Relaxed surfaces of MoSe2 (P-6m2)

Miller indices refer to the conventional cell with roughly a = 3.3 Å, c = 7.2 Å. A slab's termination, or an adsorbate's site, needn't be the most stable one. Unless it was free, the lattice is the bulk crystal's, which may come from another functional.

A (0001) slab (2 Mo and 4 Se atoms), relaxed in r2SCAN+rVV10:
6
Lattice="3.3024 0 0 -1.6512 2.8599 0 0 0 25.0612" pbc="T T F"
Se 0 1.907 7.29
Mo 0 0 8.948
Se 0 1.907 10.606
Se 0 1.907 14.455
Mo 0 0 16.113
Se 0 1.907 17.771
